Relaxed structures: Cmcm ZrSi2(010) on Fm-3m BaTe(100)

9 cells of ZrSi2(010) on 5 of BaTe(100), with [100] along [01-3]; the film is strained by +1.0% and +0.5% in the plane and −0.3% along its normal. The learned potential PET-MAD placed the film on the substrate, for up to three pairs of terminations. DFT then relaxed up to 6 Å on each side of the interface, with the rest of the substrate held and the rest of the film rigid, and the same atoms of each slab alone.

The strained slab of Cmcm ZrSi2(010) alone (72 Si and 36 Zr atoms), relaxed in r2SCAN+rVV10:
108
Lattice="4.9642 9.9285 0 -9.9285 4.9642 0 0 0 25.6" pbc="T T F"
Zr -0.463 1.427 6.562
Zr -3.772 3.082 6.562
Zr -7.082 4.736 6.562
Zr 1.192 4.736 6.562
Zr -2.118 6.391 6.562
Zr -5.427 8.046 6.562
Zr 2.846 8.046 6.562
Zr -0.463 9.701 6.562
Zr -3.772 11.355 6.562
Si -1.29 3.909 6.948
Si -4.6 5.564 6.948
Si -7.909 7.218 6.948
Si 0.364 7.218 6.948
Si -2.945 8.873 6.948
Si -6.255 10.528 6.948
Si 2.019 10.528 6.948
Si -1.29 12.183 6.948
Si -4.6 13.837 6.948
Si 0.365 3.082 8.632
Si -2.945 4.737 8.632
Si -6.254 6.391 8.632
Si 2.019 6.391 8.632
Si -1.29 8.046 8.632
Si -4.6 9.701 8.632
Si 3.674 9.701 8.632
Si 0.365 11.355 8.632
Si -2.945 13.01 8.632
Zr -2.117 2.254 9.508
Zr -5.427 3.909 9.508
Zr -8.736 5.564 9.508
Zr -0.463 5.564 9.508
Zr -3.772 7.218 9.508
Zr -7.081 8.873 9.508
Zr 1.192 8.873 9.508
Zr -2.117 10.528 9.508
Zr -5.427 12.183 9.508
Si -0.463 1.427 11.622
Si -3.772 3.081 11.622
Si -1.289 3.909 11.624
Si -7.082 4.736 11.622
Si 1.192 4.736 11.622
Si -4.599 5.564 11.624
Si -2.118 6.391 11.622
Si -7.908 7.218 11.624
Si 0.365 7.218 11.624
Si -5.427 8.046 11.622
Si 2.847 8.046 11.622
Si -2.944 8.873 11.624
Si -0.463 9.7 11.622
Si -6.253 10.528 11.624
Si 2.02 10.528 11.624
Si -3.772 11.355 11.622
Si -1.289 12.183 11.624
Si -4.599 13.837 11.624
Zr 0.363 3.08 13.756
Zr -2.947 4.735 13.756
Zr -6.256 6.39 13.756
Zr 2.018 6.39 13.756
Zr -1.292 8.045 13.756
Zr -4.601 9.699 13.756
Zr 3.672 9.699 13.756
Zr 0.363 11.354 13.756
Zr -2.947 13.009 13.756
Si -2.119 2.253 14.547
Si -5.428 3.908 14.547
Si -8.738 5.562 14.547
Si -0.464 5.562 14.547
Si -3.773 7.217 14.547
Si -7.083 8.872 14.547
Si 1.191 8.872 14.547
Si -2.119 10.527 14.547
Si -5.428 12.181 14.547
Si -0.464 1.425 16.099
Si -3.774 3.08 16.099
Si -7.083 4.735 16.099
Si 1.19 4.735 16.099
Si -2.119 6.389 16.099
Si -5.429 8.044 16.099
Si 2.845 8.044 16.099
Si -0.464 9.699 16.099
Si -3.774 11.354 16.099
Zr -1.292 3.907 16.832
Zr -4.601 5.561 16.832
Zr -7.911 7.216 16.832
Zr 0.363 7.216 16.832
Zr -2.947 8.871 16.832
Zr -6.256 10.526 16.832
Zr 2.018 10.526 16.832
Zr -1.292 12.18 16.832
Zr -4.601 13.835 16.832
Si -2.11 2.249 18.995
Si 0.363 3.086 18.993
Si -5.42 3.904 18.995
Si -2.947 4.741 18.993
Si -8.729 5.559 18.995
Si -0.455 5.559 18.995
Si -6.256 6.395 18.993
Si 2.017 6.395 18.993
Si -3.765 7.213 18.995
Si -1.292 8.05 18.993
Si -7.074 8.868 18.995
Si 1.199 8.868 18.995
Si -4.602 9.705 18.993
Si 3.672 9.705 18.993
Si -2.11 10.523 18.995
Si 0.363 11.36 18.993
Si -5.42 12.178 18.995
Si -2.947 13.014 18.993

The interface (30 Ba, 72 Si, 30 Te and 36 Zr atoms), relaxed in r2SCAN+rVV10:
168
Lattice="4.9642 9.9285 0 -9.9285 4.9642 0 0 0 48" pbc="T T F"
Te -9.924 4.969 7.437
Te -4.959 4.969 7.437
Te 0.005 4.969 7.437
Te -4.959 9.933 7.437
Te 0.005 9.933 7.437
Ba -2.476 2.485 7.516
Ba -7.44 7.449 7.516
Ba -2.476 7.449 7.516
Ba 2.488 7.449 7.516
Ba -2.476 12.414 7.516
Te -2.478 2.489 10.938
Ba -9.922 4.97 10.917
Ba -4.958 4.97 10.917
Ba 0.006 4.97 10.917
Te -7.443 7.453 10.938
Te -2.478 7.453 10.938
Te 2.486 7.453 10.938
Ba -4.958 9.934 10.917
Ba 0.007 9.934 10.917
Te -2.478 12.417 10.938
Te 0 0 14.439
Ba -2.482 2.482 14.439
Te -4.964 4.964 14.439
Te 0 4.964 14.439
Ba -7.446 7.446 14.439
Ba -2.482 7.446 14.439
Ba 2.482 7.446 14.439
Te -4.964 9.928 14.439
Te 0 9.928 14.439
Ba -2.482 12.411 14.439
Ba 0 0 17.95
Te -2.482 2.482 17.95
Ba -4.964 4.964 17.95
Ba 0 4.964 17.95
Te -7.446 7.446 17.95
Te -2.482 7.446 17.95
Te 2.482 7.446 17.95
Ba -4.964 9.928 17.95
Ba 0 9.928 17.95
Te -2.482 12.411 17.95
Ba -2.471 2.502 21.434
Te -4.965 4.968 21.444
Te -0.009 4.981 21.448
Ba -7.46 7.434 21.42
Ba -2.5 7.464 21.423
Ba 2.483 7.453 21.442
Te -4.977 9.926 21.449
Ba -2.468 12.404 21.433
Te 0.01 9.942 21.455
Te -4.958 14.886 21.455
Ba 0.03 5.065 24.941
Te -7.504 7.366 24.906
Te -2.575 7.5 24.915
Te 2.494 7.458 24.895
Ba -5.057 9.953 24.948
Te -2.401 12.366 24.949
Te -2.445 2.586 24.952
Ba -4.974 4.971 24.976
Ba 0.082 9.9 24.957
Ba -4.996 14.824 24.963
Si -1.611 3.3 27.515
Si -8.185 6.67 27.489
Si -3.216 8.277 27.482
Si -1.617 11.631 27.512
Si 0.044 6.664 28.098
Si -6.571 9.931 28.122
Si 1.742 9.971 28.12
Si -4.882 13.248 28.147
Si -4.899 4.992 28.163
Zr -4.061 2.512 28.418
Zr -7.377 4.155 28.424
Zr -2.422 5.823 28.425
Zr -5.734 7.468 28.43
Zr 2.546 7.468 28.357
Zr -0.738 0.864 28.485
Zr 0.873 4.147 28.473
Zr -0.772 9.148 28.479
Zr -4.057 10.764 28.479
Si -3.235 4.16 30.547
Si -6.563 5.818 30.547
Si -2.426 1.679 30.559
Si 0.067 2.51 30.552
Si -5.727 3.326 30.55
Si -9.024 4.991 30.555
Si -0.773 4.987 30.55
Si 1.714 5.815 30.561
Si -4.069 6.655 30.551
Si -1.587 7.462 30.553
Si -7.373 8.301 30.557
Si 0.894 8.305 30.561
Si -4.896 9.118 30.551
Si 3.381 9.127 30.566
Si -2.416 9.953 30.554
Si 0.065 10.793 30.551
Si -5.725 11.602 30.563
Si -3.244 12.446 30.557
Zr -1.589 3.335 32.696
Zr -4.899 4.99 32.696
Zr -8.208 6.645 32.696
Zr 0.066 6.645 32.696
Zr -3.244 8.3 32.696
Zr -6.553 9.954 32.696
Zr 1.72 9.954 32.696
Zr -1.589 11.609 32.696
Zr -4.899 13.264 32.696
Si -0.761 0.853 33.487
Si -4.071 2.508 33.487
Si -7.38 4.162 33.487
Si 0.894 4.162 33.487
Si -2.416 5.817 33.487
Si -5.725 7.472 33.487
Si 2.548 7.472 33.487
Si -0.761 9.127 33.487
Si -4.071 10.781 33.487
Si -2.415 1.682 35.023
Si -5.725 3.337 35.023
Si -9.034 4.992 35.023
Si -0.76 4.992 35.023
Si -4.07 6.646 35.023
Si -7.379 8.301 35.023
Si 0.894 8.301 35.023
Si -2.415 9.956 35.023
Si -5.725 11.611 35.023
Zr 0.066 2.51 35.813
Zr -3.243 4.165 35.813
Zr -6.553 5.819 35.813
Zr 1.721 5.819 35.813
Zr -1.588 7.474 35.813
Zr -4.898 9.129 35.813
Zr 3.376 9.129 35.813
Zr 0.067 10.784 35.813
Zr -3.243 12.438 35.813
Si -0.761 0.857 37.96
Si -4.071 2.511 37.96
Si -1.586 3.338 37.958
Si -7.38 4.166 37.96
Si 0.894 4.166 37.96
Si -4.895 4.993 37.958
Si -2.416 5.821 37.96
Si -8.205 6.648 37.958
Si 0.069 6.648 37.958
Si -5.726 7.476 37.96
Si 2.548 7.475 37.96
Si -3.24 8.303 37.958
Si -0.761 9.13 37.96
Si -6.55 9.957 37.958
Si 1.724 9.957 37.958
Si -4.071 10.785 37.96
Si -1.586 11.612 37.958
Si -4.895 13.267 37.958
Zr -2.419 1.681 40.07
Zr -5.728 3.335 40.07
Zr -9.038 4.99 40.07
Zr -0.764 4.99 40.07
Zr -4.074 6.645 40.07
Zr -7.383 8.3 40.07
Zr 0.891 8.3 40.07
Zr -2.419 9.954 40.07
Zr -5.728 11.609 40.07
Si 0.062 2.507 40.626
Si -3.247 4.162 40.626
Si -6.557 5.817 40.626
Si 1.717 5.817 40.626
Si -1.592 7.471 40.626
Si -4.902 9.126 40.626
Si 3.372 9.126 40.626
Si 0.062 10.781 40.626
Si -3.247 12.436 40.626

The strained slab of Cmcm ZrSi2(010) alone (72 Si and 36 Zr atoms), relaxed in r2SCAN+rVV10:
108
Lattice="4.9642 9.9285 0 -9.9285 4.9642 0 0 0 25.92" pbc="T T F"
Si -1.586 3.34 6.65
Si -4.895 4.994 6.646
Si -8.204 6.648 6.649
Si 0.068 6.647 6.65
Si -3.241 8.302 6.646
Si -6.55 9.956 6.65
Si 1.723 9.958 6.659
Si -1.586 11.612 6.654
Si -4.894 13.267 6.657
Zr -0.757 0.858 7.155
Zr -4.068 2.514 7.155
Zr -7.376 4.167 7.156
Zr 0.896 4.165 7.156
Zr -2.414 5.821 7.156
Zr -5.722 7.474 7.155
Zr 2.551 7.473 7.155
Zr -0.76 9.128 7.155
Zr -4.068 10.783 7.155
Si -2.414 1.684 9.276
Si 0.068 2.512 9.271
Si -5.723 3.338 9.277
Si -3.241 4.166 9.271
Si -9.032 4.993 9.276
Si -0.759 4.993 9.277
Si -6.551 5.821 9.271
Si 1.723 5.821 9.271
Si -4.068 6.648 9.277
Si -1.586 7.475 9.271
Si -7.377 8.303 9.277
Si 0.896 8.303 9.276
Si -4.896 9.13 9.271
Si 3.378 9.13 9.269
Si -2.413 9.958 9.277
Si 0.068 10.785 9.27
Si -5.723 11.612 9.276
Si -3.241 12.44 9.27
Zr -1.586 3.339 11.413
Zr -4.895 4.994 11.413
Zr -8.205 6.648 11.413
Zr 0.069 6.648 11.413
Zr -3.24 8.303 11.413
Zr -6.55 9.958 11.413
Zr 1.724 9.958 11.413
Zr -1.586 11.613 11.413
Zr -4.895 13.267 11.413
Si -0.758 0.856 12.204
Si -4.067 2.511 12.204
Si -7.377 4.166 12.204
Si 0.897 4.166 12.204
Si -2.412 5.821 12.204
Si -5.722 7.475 12.204
Si 2.552 7.475 12.204
Si -0.758 9.13 12.204
Si -4.067 10.785 12.204
Si -2.412 1.686 13.74
Si -5.721 3.34 13.74
Si -9.031 4.995 13.74
Si -0.757 4.995 13.74
Si -4.066 6.65 13.74
Si -7.376 8.305 13.74
Si 0.898 8.305 13.74
Si -2.412 9.959 13.74
Si -5.721 11.614 13.74
Zr 0.07 2.513 14.53
Zr -3.24 4.168 14.53
Zr -6.549 5.823 14.53
Zr 1.725 5.823 14.53
Zr -1.585 7.477 14.53
Zr -4.894 9.132 14.53
Zr 3.379 9.132 14.53
Zr 0.07 10.787 14.53
Zr -3.239 12.442 14.53
Si -0.758 0.86 16.677
Si -4.067 2.515 16.677
Si -1.582 3.342 16.675
Si -7.377 4.169 16.677
Si 0.897 4.169 16.677
Si -4.892 4.997 16.675
Si -2.413 5.824 16.677
Si -8.201 6.651 16.675
Si 0.073 6.651 16.675
Si -5.722 7.479 16.677
Si 2.552 7.479 16.677
Si -3.237 8.306 16.675
Si -0.758 9.134 16.677
Si -6.546 9.961 16.675
Si 1.727 9.961 16.675
Si -4.067 10.788 16.677
Si -1.582 11.616 16.675
Si -4.892 13.27 16.675
Zr -2.415 1.684 18.787
Zr -5.725 3.339 18.787
Zr -9.034 4.994 18.787
Zr -0.761 4.994 18.787
Zr -4.07 6.648 18.787
Zr -7.38 8.303 18.787
Zr 0.894 8.303 18.787
Zr -2.415 9.958 18.787
Zr -5.725 11.612 18.787
Si 0.066 2.511 19.343
Si -3.244 4.165 19.343
Si -6.553 5.82 19.343
Si 1.721 5.82 19.343
Si -1.589 7.475 19.343
Si -4.898 9.13 19.343
Si 3.375 9.13 19.343
Si 0.066 10.784 19.343
Si -3.244 12.439 19.343

The interface (30 Ba, 72 Si, 30 Te and 36 Zr atoms), relaxed in r2SCAN+rVV10:
168
Lattice="4.9642 9.9285 0 -9.9285 4.9642 0 0 0 46.08" pbc="T T F"
Te -9.924 4.969 6.541
Te -4.959 4.969 6.541
Te 0.005 4.969 6.541
Te -4.959 9.933 6.541
Te 0.005 9.933 6.541
Ba -2.476 2.485 6.62
Ba -7.44 7.449 6.62
Ba -2.476 7.449 6.62
Ba 2.488 7.449 6.62
Ba -2.476 12.414 6.62
Te -2.478 2.489 10.042
Ba -9.922 4.97 10.022
Ba -4.958 4.97 10.022
Ba 0.006 4.97 10.022
Te -7.443 7.453 10.042
Te -2.478 7.453 10.042
Te 2.486 7.453 10.042
Ba -4.958 9.934 10.022
Ba 0.007 9.934 10.022
Te -2.478 12.417 10.042
Te 0 0 13.544
Ba -2.482 2.482 13.544
Te -4.964 4.964 13.544
Te 0 4.964 13.544
Ba -7.446 7.446 13.544
Ba -2.482 7.446 13.544
Ba 2.482 7.446 13.544
Te -4.964 9.928 13.544
Te 0 9.928 13.544
Ba -2.482 12.411 13.544
Ba 0 0 17.054
Te -2.482 2.482 17.054
Ba -4.964 4.964 17.054
Ba 0 4.964 17.054
Te -7.446 7.446 17.054
Te -2.482 7.446 17.054
Te 2.482 7.446 17.054
Ba -4.964 9.928 17.054
Ba 0 9.928 17.054
Te -2.482 12.411 17.054
Ba -2.487 7.438 20.433
Te -4.995 4.928 20.537
Te -5.021 9.939 20.547
Ba -2.491 2.493 20.583
Te 0.029 4.915 20.56
Ba -7.435 7.417 20.584
Ba 2.444 7.446 20.591
Te 4.936 9.932 20.635
Te 0.021 9.951 20.554
Ba -2.508 12.391 20.566
Te -2.501 7.392 23.672
Ba -4.867 4.936 24.08
Ba -0.059 5.039 24.109
Ba -4.894 9.797 24.078
Ba -0.22 9.909 24.106
Te -2.543 12.419 24.064
Ba 4.934 9.867 24.206
Te -2.493 2.444 24.259
Te -7.404 7.374 24.276
Te 2.394 7.424 24.263
Si -2.594 3.284 26.897
Si 1.516 7.285 26.901
Si -6.616 7.368 26.901
Si -2.547 11.307 26.959
Si 2.397 4.841 27.143
Si -3.3 5.666 27.127
Si -4.192 8.131 27.148
Si -1.801 8.966 27.148
Si -0.081 12.273 27.121
Si 0.604 1.456 27.24
Si -0.088 3.99 27.194
Si -5.887 4.831 27.183
Si -0.894 6.517 27.156
Si 0.791 9.784 27.194
Si -4.954 10.618 27.23
Si -5.705 13.189 27.224
Si -3.441 14.084 27.235
Si 3.305 10.471 27.257
Zr -1.688 4.853 29.341
Zr -5.005 6.462 29.314
Zr 3.248 6.497 29.265
Zr -8.34 8.136 29.272
Zr -0.085 8.165 29.333
Zr 1.597 11.45 29.269
Zr -1.73 13.104 29.269
Zr -3.394 9.758 29.382
Zr -5.027 14.759 29.477
Si 0.786 5.677 30.048
Si -0.89 2.36 30.068
Si -4.198 3.994 30.052
Si -7.493 5.662 30.053
Si -2.544 7.304 30.074
Si -5.876 8.951 30.054
Si 2.403 8.963 30.055
Si -0.891 10.633 30.053
Si -4.201 12.264 30.067
Si -2.545 3.174 31.62
Si -5.855 4.829 31.62
Si -9.164 6.484 31.62
Si -0.891 6.484 31.62
Si -4.2 8.139 31.62
Si -7.51 9.793 31.62
Si 0.764 9.793 31.62
Si -2.545 11.448 31.62
Si -5.855 13.103 31.62
Zr -0.064 4.002 32.409
Zr -3.373 5.657 32.409
Zr -6.683 7.311 32.409
Zr 1.591 7.311 32.409
Zr -1.718 8.966 32.409
Zr -5.028 10.621 32.409
Zr 3.246 10.621 32.409
Zr -0.064 12.276 32.409
Zr -3.373 13.93 32.409
Si -0.889 2.347 34.542
Si -4.199 4.001 34.542
Si -1.718 4.829 34.539
Si -7.508 5.656 34.542
Si 0.766 5.656 34.542
Si -5.027 6.483 34.539
Si -2.544 7.311 34.542
Si -8.336 8.138 34.539
Si -0.063 8.138 34.539
Si -5.854 8.966 34.542
Si 2.42 8.966 34.542
Si -3.372 9.793 34.539
Si -0.889 10.62 34.542
Si -6.682 11.447 34.539
Si 1.592 11.447 34.539
Si -4.199 12.275 34.542
Si -1.718 13.102 34.539
Si -5.027 14.757 34.539
Zr -2.548 3.172 36.647
Zr -5.857 4.827 36.647
Zr -9.167 6.482 36.647
Zr -0.893 6.482 36.647
Zr -4.203 8.137 36.647
Zr -7.512 9.791 36.647
Zr 0.761 9.791 36.647
Zr -2.548 11.446 36.647
Zr -5.857 13.101 36.647
Si -0.065 4 37.543
Si -3.374 5.654 37.543
Si -6.684 7.309 37.543
Si 1.59 7.309 37.543
Si -1.72 8.964 37.543
Si -5.029 10.619 37.543
Si 3.245 10.619 37.543
Si -0.065 12.273 37.543
Si -3.374 13.928 37.543
Si 1.587 3.172 39.23
Si -1.722 4.827 39.23
Si -5.032 6.482 39.23
Si 3.242 6.482 39.23
Si -0.068 8.137 39.23
Si -3.377 9.791 39.23
Si 4.897 9.791 39.23
Si 1.587 11.446 39.23
Si -1.722 13.101 39.23
Zr -0.895 2.346 39.558
Zr -4.204 4.001 39.558
Zr -7.514 5.656 39.558
Zr 0.76 5.656 39.558
Zr -2.549 7.31 39.558
Zr -5.859 8.965 39.558
Zr 2.415 8.965 39.558
Zr -0.895 10.62 39.558
Zr -4.204 12.275 39.558

The strained slab of Cmcm ZrSi2(010) alone (72 Si and 36 Zr atoms), relaxed in r2SCAN+rVV10:
108
Lattice="4.9642 9.9285 0 -9.9285 4.9642 0 0 0 25.6" pbc="T T F"
Si -2.557 3.153 6.574
Si -0.075 3.98 6.572
Si -5.867 4.808 6.574
Si -3.385 5.635 6.572
Si -9.176 6.462 6.574
Si -0.902 6.462 6.574
Si -6.694 7.29 6.572
Si 1.579 7.289 6.572
Si -4.212 8.117 6.574
Si -1.73 8.944 6.572
Si -7.521 9.772 6.574
Si 0.752 9.772 6.574
Si -5.04 10.599 6.572
Si 3.234 10.599 6.572
Si -2.557 11.427 6.574
Si -0.075 12.254 6.572
Si -5.867 13.081 6.574
Si -3.385 13.909 6.572
Zr -1.73 4.808 8.799
Zr -5.039 6.462 8.799
Zr -8.349 8.117 8.799
Zr -0.075 8.117 8.799
Zr -3.384 9.772 8.799
Zr -6.694 11.427 8.799
Zr 1.58 11.427 8.799
Zr -1.73 13.081 8.799
Zr -5.039 14.736 8.799
Si -0.902 2.325 9.468
Si -4.212 3.98 9.468
Si -7.522 5.635 9.468
Si 0.752 5.635 9.468
Si -2.557 7.29 9.468
Si -5.867 8.944 9.468
Si 2.407 8.944 9.468
Si -0.903 10.599 9.468
Si -4.212 12.254 9.468
Si -2.557 3.153 11.056
Si -5.867 4.808 11.056
Si -9.176 6.462 11.056
Si -0.902 6.462 11.056
Si -4.212 8.117 11.056
Si -7.521 9.772 11.056
Si 0.752 9.772 11.056
Si -2.557 11.426 11.056
Si -5.867 13.081 11.056
Zr -0.075 3.98 11.845
Zr -3.385 5.635 11.845
Zr -6.694 7.29 11.845
Zr 1.579 7.29 11.845
Zr -1.73 8.945 11.845
Zr -5.04 10.599 11.845
Zr 3.234 10.599 11.845
Zr -0.075 12.254 11.845
Zr -3.385 13.909 11.845
Si -0.901 2.325 13.977
Si -4.21 3.98 13.977
Si -1.729 4.807 13.975
Si -7.52 5.635 13.977
Si 0.754 5.634 13.977
Si -5.039 6.462 13.975
Si -2.556 7.289 13.977
Si -8.348 8.116 13.975
Si -0.075 8.116 13.975
Si -5.865 8.944 13.977
Si 2.409 8.944 13.977
Si -3.384 9.771 13.975
Si -0.901 10.599 13.977
Si -6.694 11.426 13.975
Si 1.58 11.426 13.975
Si -4.21 12.254 13.977
Si -1.729 13.081 13.975
Si -5.039 14.735 13.975
Zr -2.56 3.151 16.083
Zr -5.869 4.806 16.083
Zr -9.179 6.46 16.083
Zr -0.905 6.46 16.083
Zr -4.214 8.115 16.083
Zr -7.524 9.77 16.083
Zr 0.75 9.77 16.083
Zr -2.56 11.424 16.083
Zr -5.869 13.079 16.083
Si -0.077 3.978 16.979
Si -3.386 5.633 16.979
Si -6.695 7.288 16.979
Si 1.578 7.288 16.979
Si -1.731 8.942 16.979
Si -5.041 10.597 16.979
Si 3.233 10.597 16.979
Si -0.077 12.252 16.979
Si -3.386 13.906 16.979
Si 1.575 3.151 18.666
Si -1.734 4.806 18.666
Si -5.044 6.46 18.666
Si 3.23 6.46 18.666
Si -0.079 8.115 18.666
Si -3.389 9.77 18.666
Si 4.885 9.77 18.666
Si 1.575 11.424 18.666
Si -1.734 13.079 18.666
Zr -0.906 2.325 18.994
Zr -4.216 3.979 18.994
Zr -7.525 5.634 18.994
Zr 0.748 5.634 18.994
Zr -2.561 7.289 18.994
Zr -5.871 8.944 18.994
Zr 2.403 8.943 18.994
Zr -0.906 10.598 18.994
Zr -4.216 12.253 18.994
